Relaxed structures from a DFT study of these cases:
- an O vacancy with added N near the interface of amorphous HfO2 on amorphous InGa3Zn2O8
- an O vacancy near the interface of amorphous HfO2 on amorphous InGa3Zn2O8

They can include metastable forms and reference structures, such as a clean host or a free molecule. Learned potentials proposed many of the starting structures, and made any amorphous part.

A periodic cell (Ga30Hf40In10NO159Zn20, charge +3, net moment 2 μB), relaxed in r2SCAN:
260
Lattice="11 0 0 0 11 0 0 0 25.96" pbc="T T T"
O 6.32 8.419 0.013
Ga 0.886 4.877 0.225
O 0.599 1.328 0.377
Ga 1.825 9.358 0.573
O 4.319 0.002 0.671
O 4.518 5.76 0.748
O 0.604 8.011 0.815
O 3.475 8.48 0.936
Zn 4.76 1.909 0.981
O 10.273 5.856 0.986
In 9.678 2.488 1.076
O 7.704 9.974 1.363
O 1.822 5.54 1.734
O 7.189 5.898 1.706
Zn 7.276 0.87 1.755
Zn 7.094 7.992 1.791
In 9.784 9.852 1.861
Zn 5.71 4.596 2.035
O 1.005 10.364 1.957
Ga 1.37 1.318 2.109
Ga 4.528 9.793 2.107
O 3.129 2.041 2.153
O 6.2 2.645 2.179
Ga 0.485 6.813 2.316
O 0.574 3.07 2.381
In 3.464 6.804 2.44
O 9.069 7.831 2.373
O 9.348 0.899 2.467
Ga 8.881 5.641 2.542
O 8.888 3.75 2.615
Zn 2.583 3.851 2.664
O 5.266 8.099 2.873
O 5.778 0.08 3.008
O 1.678 7.903 3.217
O 4.224 4.862 3.331
O 3.359 10.225 3.48
O 10.544 5.843 3.609
Zn 4.076 1.078 3.668
Zn 7.486 2.931 3.67
Ga 1.54 9.733 3.732
Ga 0.103 4.101 3.864
O 1.157 0.813 4.053
O 10.232 9.71 4.118
O 8.086 6.121 4.287
In 10.05 0.869 4.488
In 9.006 7.989 4.517
Ga 6.699 10.658 4.515
O 1.82 4.325 4.612
Ga 5.451 7.842 4.729
O 3.526 6.915 4.759
O 7.062 8.904 4.811
O 7.955 1.049 4.897
O 10.198 3.004 5.047
Ga 3.47 5.053 5.045
O 3.7 2.164 5.168
O 6.631 3.607 5.244
Ga 7.242 5.271 5.631
O 1.624 9.402 5.598
O 5.823 6.403 5.827
In 1.915 1.459 5.933
O 5.819 0.273 6.026
Ga 2.705 8.018 5.976
Zn 5.021 2.977 6.213
O 4.492 8.715 6.292
O 9.655 7.972 6.527
Zn 10.922 9.435 6.483
O 10.84 0.482 6.553
Ga 7.402 1.234 6.694
Ga 10.359 3.427 6.809
O 3.656 4.618 6.872
Ga 4.656 10.379 7.114
O 3.013 0.213 7.317
O 1.099 2.871 7.286
O 10.769 5.146 7.303
O 8.173 5.217 7.258
Zn 1.682 5.174 7.364
O 1.985 7.172 7.429
Zn 5.388 7.279 7.463
O 6.26 2.353 7.609
O 9.044 2.382 7.641
Ga 9.513 6.493 7.583
O 8.284 10.815 7.599
Ga 9.896 0.622 8.177
O 7.136 7.611 8.357
Ga 7.467 9.402 8.493
O 0.241 9.87 8.57
O 5.737 10.14 8.625
In 7.608 3.729 8.664
Ga 2.045 10.436 8.69
Ga 4.042 4.685 8.83
Zn 1.646 2.616 9.048
O 4.376 6.73 9.005
O 3.683 2.839 9.103
Zn 5.441 1.695 9.221
O 5.844 4.677 9.21
Ga 2.59 7.342 9.215
O 3.266 9.167 9.159
O 9.894 7.066 9.36
O 2.281 5.359 9.46
O 1.866 0.76 9.923
O 8.75 9.468 9.915
O 9.894 1.026 10.013
In 6.314 6.547 10.044
Ga 10.638 8.75 9.958
O 7.153 2.302 10.188
Ga 4.639 9.81 10.354
O 8.148 4.957 10.512
O 1.256 7.815 10.497
O 4.783 0.617 10.611
O 1.156 3.109 10.849
Ga 9.585 6.02 10.819
O 6.136 8.655 10.919
Ga 8.3 1.11 10.95
Zn 0.462 0.409 11.14
In 3.31 2.01 11.111
Ga 1.864 4.87 11.282
Ga 7.787 9.211 11.439
O 3.551 4.066 11.579
O 10.943 5.236 11.682
O 10.945 9.559 11.739
Zn 7.417 3.67 11.841
O 5.546 6.305 11.924
O 3.79 9.198 11.938
N 8.459 7.413 12.047
O 7.582 10.852 12.169
In 10.554 2.981 12.342
Ga 1.258 8.053 12.399
O 8.586 2.16 12.463
Ga 4.822 4.814 12.592
O 2.128 6.3 12.719
Zn 5.149 8.025 12.668
O 3.186 1.137 12.934
O 0.315 1.097 12.966
O 8.076 7.011 13.143
O 6.081 3.604 13.162
Zn 3.352 10.259 13.443
Zn 10.381 10.367 13.443
O 1.263 3.659 13.504
O 10.778 7.448 13.46
O 9.624 4.272 13.773
Hf 0.261 5.495 13.888
O 2.175 8.617 14.02
Hf 7.38 0.947 14.126
Hf 1.961 1.937 14.268
O 4.268 5.229 14.324
O 5 7.931 14.607
O 8.837 10.741 14.609
Hf 3.176 6.894 14.661
O 5.751 1.858 15.08
Zn 9.8 7.862 15.081
O 6.182 10.469 15.12
O 0.188 10.301 15.182
O 8.57 2.153 15.322
Hf 5.32 3.792 15.292
O 1.667 5.694 15.328
O 2.968 10.958 15.273
O 3.221 2.887 15.549
Hf 8.919 4.168 15.746
O 7.052 4.896 15.667
O 10.098 5.894 15.652
O 0.74 1.767 15.88
O 8.15 8.105 16.017
Hf 9.969 0.767 16.095
Hf 1.655 9.427 16.146
Hf 6.187 8.665 16.193
Hf 4.721 0.514 16.314
O 2.756 7.643 16.545
O 0.009 8.054 16.732
O 0.017 3.984 16.973
Hf 0.689 6.116 17.097
Hf 1.891 2.945 17.242
O 4.668 9.635 17.193
O 5.293 3.939 17.272
O 5.518 7.105 17.42
O 9.866 10.358 17.561
O 8.456 4.259 17.706
O 6.005 1.05 17.763
O 3.523 1.71 17.879
O 9.614 1.817 17.859
Hf 6.78 5.476 17.892
Hf 8.946 8.511 17.903
O 2.115 10.153 17.869
O 2.194 4.816 18.017
O 7.193 9.495 18.059
Hf 3.725 7.994 18.399
O 1.076 1.776 18.702
O 8.163 6.777 18.692
Hf 5.28 2.725 18.928
Hf 10.103 3.61 18.866
O 10.758 5.719 18.88
O 1.727 7.504 19.004
Hf 10.21 0.449 19.248
Hf 2.72 0.453 19.384
Hf 6.587 10.985 19.435
O 6.172 4.618 19.581
O 3.926 6.368 19.617
O 10.118 8.344 19.575
O 7.009 2.041 19.863
Hf 1.831 5.605 19.943
O 3.621 9.399 19.93
O 4.69 0.924 20.069
O 8.515 10.743 20.141
O 8.889 4.468 20.238
O 0.863 10.675 20.17
O 0.761 3.915 20.327
O 9.907 2.061 20.481
O 4.145 3.42 20.465
Hf 9.465 6.423 20.459
Hf 0.883 8.695 20.549
O 6.265 9.808 21.092
O 2.371 1.572 21.17
Hf 4.774 5.297 21.23
Hf 7.635 3.289 21.327
O 0.42 6.723 21.288
O 8.108 7.668 21.339
Hf 0.587 2.332 21.563
O 2.713 5.615 21.751
Hf 4.437 9.039 21.86
Hf 8.221 9.604 21.894
O 5.346 7.181 22.01
O 2.345 8.423 22.041
O 10.357 9.444 21.984
Hf 4.203 2.005 22.069
O 6.65 4.895 22.075
O 9.152 5.663 22.443
O 6.224 2.15 22.519
O 4.202 10.95 22.532
O 4.245 3.982 22.933
O 8.695 2.842 22.99
Hf 7.289 6.669 22.966
Hf 1.681 6.773 23.096
O 0.489 3.506 23.162
O 0.472 0.957 23.252
O 8.76 10.767 23.539
O 7.33 8.68 23.559
Hf 10.754 10.17 23.805
Hf 9.661 4.408 23.932
O 0.403 8.211 23.989
O 4.302 8.912 24.014
O 3.194 1.721 24.061
Hf 7.107 2.199 24.422
O 3.143 6.37 24.413
O 0.359 5.802 24.534
O 5.836 5.976 24.499
Hf 3.945 10.85 24.568
O 6.088 0.301 24.663
Hf 1.283 2.208 24.694
O 8.569 6.457 24.717
Hf 4.155 4.497 24.819
O 1.926 10.294 24.972
O 8.089 3.864 25.186
Hf 7.543 9.995 25.191
O 5.445 3.02 25.426
Hf 10.235 7.365 25.41
Hf 4.682 7.471 25.371
O 2.355 3.84 25.528
O 10.707 3.521 25.561
O 9.657 9.41 25.557
Zn 7.241 5.46 25.819
O 8.187 1.236 25.906

A periodic cell (Ga30Hf40In10NO159Zn20, charge +1), relaxed in r2SCAN:
260
Lattice="11 0 0 0 11 0 0 0 25.96" pbc="T T T"
O 6.256 8.423 0.011
Ga 0.851 4.871 0.187
O 0.632 1.371 0.418
Ga 1.791 9.401 0.569
O 4.267 0.019 0.673
O 4.5 5.767 0.74
O 0.447 8.154 0.869
O 3.425 8.486 0.924
Zn 4.763 1.911 1.003
O 10.262 5.873 0.956
In 9.736 2.48 1.128
O 7.711 9.985 1.302
Zn 7.297 0.879 1.703
O 1.81 5.561 1.67
O 7.175 5.889 1.704
Zn 7.072 8.006 1.782
In 9.79 9.819 1.837
Zn 5.701 4.601 2.036
O 1.05 10.41 1.976
Ga 4.498 9.807 2.103
Ga 1.407 1.329 2.157
O 3.155 2.064 2.208
O 6.207 2.657 2.163
Ga 0.483 6.817 2.278
O 0.589 3.077 2.409
In 3.458 6.809 2.446
O 9.002 7.811 2.387
O 9.355 0.874 2.476
O 8.891 3.762 2.614
Ga 8.868 5.658 2.557
Zn 2.595 3.886 2.683
O 5.251 8.11 2.86
O 5.783 0.084 2.957
O 1.692 7.893 3.171
O 4.235 4.907 3.345
O 3.361 10.216 3.509
O 10.559 5.85 3.58
Zn 4.081 1.067 3.73
Zn 7.489 2.933 3.66
Ga 1.521 9.705 3.743
Ga 0.134 4.119 3.896
O 10.271 9.68 4.037
O 1.16 0.793 4.098
O 8.132 6.102 4.324
Ga 6.745 10.662 4.442
In 10.065 0.829 4.517
In 9.057 7.978 4.548
O 1.866 4.388 4.57
Ga 5.468 7.849 4.716
O 3.523 6.955 4.795
O 7.089 8.908 4.76
O 7.983 1.047 4.893
O 10.259 2.994 5.066
Ga 3.497 5.099 5.091
O 6.597 3.615 5.2
O 3.66 2.089 5.262
O 1.618 9.356 5.6
Ga 7.27 5.24 5.651
O 5.834 6.376 5.772
O 5.787 0.341 5.876
In 1.896 1.311 6.02
Ga 2.76 8.046 6.061
Zn 4.984 3.012 6.235
O 4.56 8.728 6.305
O 9.766 7.904 6.522
O 10.815 0.399 6.619
Ga 7.333 1.221 6.679
Zn 0.013 9.369 6.683
Ga 10.467 3.44 6.827
O 3.723 4.625 6.915
Ga 4.697 10.437 7.02
O 1.159 2.801 7.309
O 8.182 5.192 7.296
O 10.867 5.167 7.28
O 3.006 0.063 7.378
Zn 5.51 7.265 7.428
Zn 1.774 5.245 7.547
O 6.281 2.429 7.593
O 9.116 2.425 7.623
Ga 9.534 6.464 7.634
O 2.127 7.246 7.58
O 8.223 10.863 7.636
Ga 9.806 0.704 8.188
O 7.192 7.684 8.267
O 5.72 10.509 8.519
O 0.492 9.679 8.624
In 7.715 3.653 8.732
Ga 7.351 9.483 8.663
O 4.522 6.63 8.945
Ga 2.227 10.301 8.876
Zn 1.787 2.56 9.048
Ga 4.232 4.651 8.986
Zn 5.462 1.51 9.187
O 3.812 2.823 9.164
O 9.909 6.918 9.42
Ga 2.763 7.307 9.384
O 6.06 4.658 9.648
O 2.431 5.35 9.557
O 3.449 9.121 9.586
O 8.953 9.469 9.821
Ga 10.711 8.614 9.939
O 1.947 0.719 9.973
O 9.916 1.028 10.023
O 7.199 2.015 10.08
In 6.348 6.747 10.167
O 6.42 8.971 10.429
O 8.795 4.226 10.588
O 1.32 7.737 10.582
Ga 4.81 9.879 10.707
O 4.845 0.696 10.826
O 1.159 3.079 10.784
Ga 8.333 0.922 11.026
Ga 9.484 5.929 10.955
Zn 0.469 0.349 11.113
In 3.286 1.954 11.258
Ga 1.846 4.783 11.335
Ga 8.059 8.981 11.366
Zn 7.184 3.437 11.568
N 8.123 7.119 11.646
O 3.541 3.992 11.679
O 0.001 5.247 11.726
O 5.012 6.652 11.795
O 10.975 9.498 11.797
In 10.288 3.107 12.046
O 7.925 10.559 12.263
O 8.264 2.033 12.542
Ga 4.718 5.045 12.525
Ga 1.117 7.958 12.471
O 4.702 9.386 12.46
O 10.919 1.207 12.773
O 2.125 6.245 12.821
O 2.757 0.816 12.913
O 6.22 4.11 12.987
O 7.623 7.166 13.048
Zn 5.736 7.909 13.129
O 1.255 3.584 13.384
O 10.619 7.303 13.426
Zn 10.3 10.361 13.437
Zn 3.5 10.142 13.644
O 9.689 4.163 13.825
Hf 0.321 5.411 13.898
O 2.124 8.58 13.998
Hf 7.397 0.827 14.146
Hf 1.507 1.78 14.132
O 4.317 5.226 14.38
Zn 8.965 7.201 14.553
O 5.7 2.018 14.737
Hf 3.2 6.91 14.704
O 8.896 10.644 14.758
O 4.993 7.895 14.911
O 0.539 10.799 15.019
Hf 5.778 4.02 15.053
O 6.109 10.587 15.257
O 8.414 2.096 15.379
O 1.713 5.636 15.395
O 2.962 2.328 15.503
O 3.303 10.514 15.529
O 7.381 5.039 15.613
O 10.118 5.875 15.643
O 0.292 2.213 15.742
Hf 9.185 4.01 15.853
O 7.992 7.969 16.005
Hf 9.92 0.804 16.124
Hf 4.574 0.953 16.127
Hf 1.563 9.446 16.161
Hf 6.17 8.843 16.418
O 2.745 7.691 16.579
O 0.016 8.069 16.683
O 5.414 3.945 17.038
Hf 1.811 2.965 17.149
O 10.977 4.095 17.105
Hf 0.712 6.178 17.107
O 5.508 7.16 17.533
O 10.165 10.346 17.495
O 5.944 1.191 17.602
O 8.45 4.227 17.742
Hf 9.148 8.468 17.698
Hf 6.851 5.571 17.816
O 9.506 1.797 17.892
O 3.495 1.865 17.892
O 4.942 9.697 17.908
O 7.503 9.663 17.878
O 2.132 10.095 17.889
O 2.204 4.793 18.026
Hf 3.703 8.054 18.436
O 1.038 1.755 18.546
O 8.261 6.828 18.617
Hf 5.269 2.82 18.809
Hf 10.061 3.618 18.938
O 10.763 5.745 18.924
O 1.669 7.482 18.962
Hf 6.405 10.922 19.203
Hf 10.073 0.383 19.26
Hf 2.674 0.488 19.325
O 6.104 4.728 19.448
O 10.142 8.431 19.514
O 3.853 6.431 19.666
O 6.912 2.076 19.795
Hf 1.788 5.593 19.931
O 4.627 0.921 19.982
O 3.256 9.401 20.077
O 8.349 10.788 20.098
O 0.782 10.771 20.188
O 0.738 3.877 20.337
O 8.869 4.522 20.296
O 4.18 3.438 20.439
Hf 9.464 6.506 20.445
O 9.876 2.05 20.461
Hf 0.976 8.754 20.493
O 6.121 9.74 20.909
O 2.361 1.59 21.131
Hf 4.738 5.322 21.197
Hf 7.578 3.263 21.279
O 0.407 6.79 21.264
O 8.035 7.683 21.294
Hf 0.559 2.264 21.549
O 2.658 5.598 21.754
Hf 8.081 9.629 21.794
Hf 4.363 9.052 21.871
O 10.245 9.46 21.918
Hf 4.201 2.014 22.011
O 6.633 4.913 21.998
O 5.275 7.185 22.017
O 2.277 8.444 22.139
O 6.213 2.152 22.509
O 9.139 5.754 22.501
O 4.233 10.972 22.527
O 8.698 2.811 22.913
O 4.234 3.98 22.911
Hf 7.226 6.694 22.952
O 0.488 3.469 23.134
Hf 1.625 6.775 23.081
O 0.418 0.936 23.248
O 7.136 8.734 23.457
O 8.645 10.768 23.47
Hf 10.636 10.153 23.723
Hf 9.672 4.361 23.837
O 3.165 1.73 24.02
O 0.343 8.224 23.977
O 4.246 8.936 24.021
Hf 7.098 2.233 24.412
O 3.086 6.368 24.415
O 0.295 5.804 24.509
O 5.777 5.984 24.472
Hf 3.923 10.878 24.568
O 6.074 0.336 24.709
Hf 1.269 2.177 24.689
Hf 4.13 4.496 24.792
O 8.427 6.713 24.754
O 8.014 3.997 24.998
O 1.918 10.34 24.975
Hf 7.484 9.952 25.131
O 5.42 3.029 25.421
Hf 10.181 7.378 25.391
Hf 4.617 7.474 25.359
O 10.656 3.515 25.533
O 2.319 3.834 25.491
O 9.584 9.44 25.478
Zn 7.217 5.537 25.801
O 8.21 1.365 25.905

A periodic cell (Ga30Hf40In10NO159Zn20, charge +3), relaxed in r2SCAN:
260
Lattice="11 0 0 0 11 0 0 0 25.96" pbc="T T T"
O 6.318 8.409 0.01
Ga 0.883 4.864 0.219
O 0.581 1.306 0.346
Ga 1.827 9.344 0.57
O 4.518 5.744 0.747
O 4.342 10.985 0.669
O 0.592 8.01 0.814
O 3.477 8.466 0.935
Zn 4.772 1.898 0.974
O 10.277 5.851 0.97
In 9.675 2.471 1.053
O 7.696 9.968 1.357
O 1.828 5.531 1.715
O 7.178 5.876 1.71
Zn 7.269 0.852 1.764
Zn 7.082 7.979 1.791
In 9.777 9.839 1.851
O 1.003 10.361 1.938
Ga 1.359 1.309 2.084
O 3.122 2.034 2.117
Zn 5.705 4.583 2.069
Ga 4.537 9.775 2.109
O 6.216 2.63 2.166
O 0.564 3.052 2.34
Ga 0.497 6.795 2.305
O 9.038 7.811 2.365
O 9.329 0.898 2.467
Ga 8.878 5.661 2.541
In 3.466 6.79 2.455
O 8.933 3.765 2.59
Zn 2.581 3.839 2.667
O 5.27 8.083 2.879
O 5.772 0.069 3.037
O 1.683 7.888 3.205
O 4.219 4.864 3.354
O 3.343 10.203 3.458
Zn 4.024 1.049 3.631
Zn 7.557 2.917 3.623
O 10.543 5.84 3.595
Ga 1.518 9.715 3.717
Ga 0.072 4.078 3.824
O 1.158 0.807 4.035
O 10.255 9.685 4.061
O 8.092 6.12 4.299
In 10.056 0.84 4.486
O 1.803 4.31 4.539
In 9.013 7.989 4.52
Ga 6.695 10.661 4.551
Ga 5.458 7.82 4.737
O 3.523 6.919 4.785
O 7.062 8.901 4.827
O 7.974 1.021 4.931
O 10.183 2.993 5.03
O 3.651 2.166 5.125
O 6.648 3.613 5.135
Ga 3.421 5.04 5.067
Ga 7.244 5.249 5.632
O 1.642 9.422 5.583
O 5.833 6.388 5.845
In 1.903 1.388 5.945
Zn 5.173 2.7 5.999
Ga 2.736 8.052 6
O 5.825 0.309 6.062
O 4.525 8.722 6.304
O 10.83 0.426 6.532
O 9.686 7.956 6.521
Zn 10.973 9.396 6.537
Ga 7.499 1.232 6.756
Ga 10.375 3.419 6.792
O 3.457 4.777 6.912
Ga 4.705 10.363 7.161
O 3.06 0.205 7.34
O 1.049 2.757 7.295
O 10.765 5.14 7.312
O 8.188 5.173 7.255
Zn 1.628 5.36 7.429
O 6.289 2.392 7.541
O 1.947 7.341 7.498
Zn 5.468 7.303 7.473
O 9.061 2.36 7.629
Ga 9.483 6.491 7.596
O 8.33 10.789 7.643
Ga 9.943 0.628 8.197
O 7.237 7.577 8.362
Ga 7.54 9.374 8.557
O 0.288 9.915 8.595
In 7.622 3.74 8.723
Ga 4.048 4.732 8.748
O 5.791 10.051 8.652
Ga 2.104 10.467 8.742
Zn 1.667 2.666 9.036
O 4.42 6.793 9.001
O 3.684 2.902 9.112
O 5.847 4.718 9.129
Zn 5.414 1.763 9.159
O 3.317 9.214 9.242
O 9.965 7.057 9.344
Ga 2.648 7.412 9.257
O 2.325 5.439 9.496
O 1.872 0.803 9.944
Ga 10.668 8.757 9.937
O 9.9 1.064 10.038
O 7.132 2.22 10.028
In 6.34 6.533 10.047
O 8.82 9.448 9.958
Ga 4.755 9.818 10.388
O 4.774 0.639 10.539
O 1.282 7.864 10.525
O 8.125 5.041 10.622
O 1.194 3.149 10.847
Ga 8.267 1.219 10.946
Ga 9.589 6.112 10.866
O 6.295 8.63 10.975
Zn 0.452 0.406 11.126
In 3.325 2.018 11.105
Ga 1.886 4.914 11.27
Ga 7.927 9.265 11.553
O 3.522 4.044 11.686
O 10.954 5.237 11.67
O 10.939 9.577 11.756
O 5.532 6.292 11.917
O 3.953 9.227 11.988
N 8.574 7.443 12.166
O 7.566 10.94 12.165
In 10.577 2.985 12.266
O 8.607 2.245 12.447
Zn 7.822 4.137 12.446
Ga 1.202 8.089 12.407
Ga 4.872 4.777 12.592
O 2.063 6.318 12.736
Zn 5.281 8.023 12.711
O 3.197 1.159 12.943
O 0.328 1.108 12.96
O 7.865 6.894 12.986
O 6.17 3.663 13.256
O 10.645 7.48 13.399
Zn 3.39 10.274 13.439
Zn 10.361 10.416 13.437
O 1.115 3.648 13.596
O 9.432 4.416 13.662
Hf 0.215 5.508 13.856
O 2.142 8.635 13.989
Hf 7.355 0.996 14.102
Hf 1.94 1.921 14.269
O 4.253 5.238 14.312
Hf 3.161 6.904 14.626
O 4.992 7.931 14.628
O 8.809 10.786 14.592
O 5.722 1.877 15.086
Zn 9.82 7.917 15.108
O 6.171 10.488 15.114
O 0.135 10.257 15.186
O 8.579 2.199 15.295
Hf 5.289 3.812 15.31
O 1.628 5.738 15.293
O 2.946 10.963 15.262
O 3.186 2.907 15.542
O 10.088 5.893 15.626
O 7.033 4.923 15.703
Hf 8.902 4.189 15.776
O 0.739 1.718 15.896
O 8.148 8.123 16.01
Hf 9.944 0.769 16.094
Hf 1.651 9.438 16.139
Hf 6.179 8.679 16.191
Hf 4.711 0.518 16.315
O 2.749 7.658 16.522
O 0.001 8.048 16.74
O 10.995 3.977 16.953
Hf 0.682 6.111 17.088
Hf 1.873 2.936 17.24
O 4.651 9.641 17.184
O 5.271 3.951 17.29
O 5.511 7.118 17.43
O 9.844 10.359 17.557
O 8.439 4.262 17.713
O 5.994 1.05 17.76
O 3.508 1.709 17.874
O 9.594 1.818 17.854
Hf 6.756 5.486 17.905
Hf 8.93 8.512 17.911
O 2.092 10.162 17.863
O 2.177 4.816 17.997
O 7.177 9.495 18.06
Hf 3.714 7.989 18.391
O 1.058 1.776 18.706
O 8.152 6.777 18.69
Hf 5.269 2.724 18.934
Hf 10.098 3.606 18.87
O 10.745 5.712 18.867
O 1.717 7.497 18.99
Hf 10.202 0.447 19.244
Hf 2.712 0.449 19.384
Hf 6.578 10.985 19.438
O 6.166 4.612 19.594
O 3.914 6.359 19.61
O 10.111 8.341 19.571
O 7.002 2.038 19.858
Hf 1.825 5.603 19.937
O 3.608 9.395 19.919
O 4.682 0.918 20.063
O 8.509 10.738 20.138
O 8.883 4.465 20.235
O 0.853 10.672 20.168
O 0.755 3.91 20.315
O 9.897 2.059 20.474
O 4.133 3.414 20.465
Hf 9.46 6.42 20.459
Hf 0.877 8.691 20.547
O 6.258 9.804 21.09
O 2.367 1.567 21.163
Hf 4.766 5.292 21.235
Hf 7.624 3.287 21.325
O 0.417 6.717 21.277
O 8.1 7.662 21.333
Hf 0.581 2.324 21.554
O 2.704 5.608 21.745
Hf 4.429 9.032 21.858
Hf 8.217 9.596 21.892
O 5.34 7.175 22.003
O 2.34 8.416 22.033
O 10.354 9.432 21.981
Hf 4.196 1.999 22.074
O 6.644 4.889 22.081
O 9.149 5.662 22.437
O 6.218 2.143 22.509
O 4.194 10.941 22.527
O 4.24 3.978 22.933
O 8.688 2.838 22.983
Hf 7.285 6.663 22.968
O 0.483 3.499 23.146
Hf 1.678 6.765 23.096
O 0.473 0.946 23.236
O 8.761 10.76 23.532
O 7.332 8.672 23.556
Hf 10.753 10.163 23.803
Hf 9.654 4.404 23.929
O 0.403 8.205 23.986
O 4.306 8.901 24.009
O 3.193 1.71 24.055
Hf 7.105 2.188 24.416
O 3.141 6.364 24.408
O 0.355 5.794 24.521
O 5.835 5.969 24.497
O 6.087 0.291 24.645
Hf 3.947 10.838 24.567
Hf 1.279 2.202 24.68
O 8.565 6.439 24.715
Hf 4.154 4.489 24.824
O 1.934 10.279 24.968
O 8.09 3.849 25.187
Hf 7.54 9.99 25.189
O 5.444 3.007 25.413
Hf 10.232 7.355 25.405
Hf 4.678 7.461 25.375
O 10.707 3.512 25.544
O 2.351 3.831 25.512
O 9.65 9.4 25.55
Zn 7.233 5.441 25.824
O 8.182 1.218 25.895
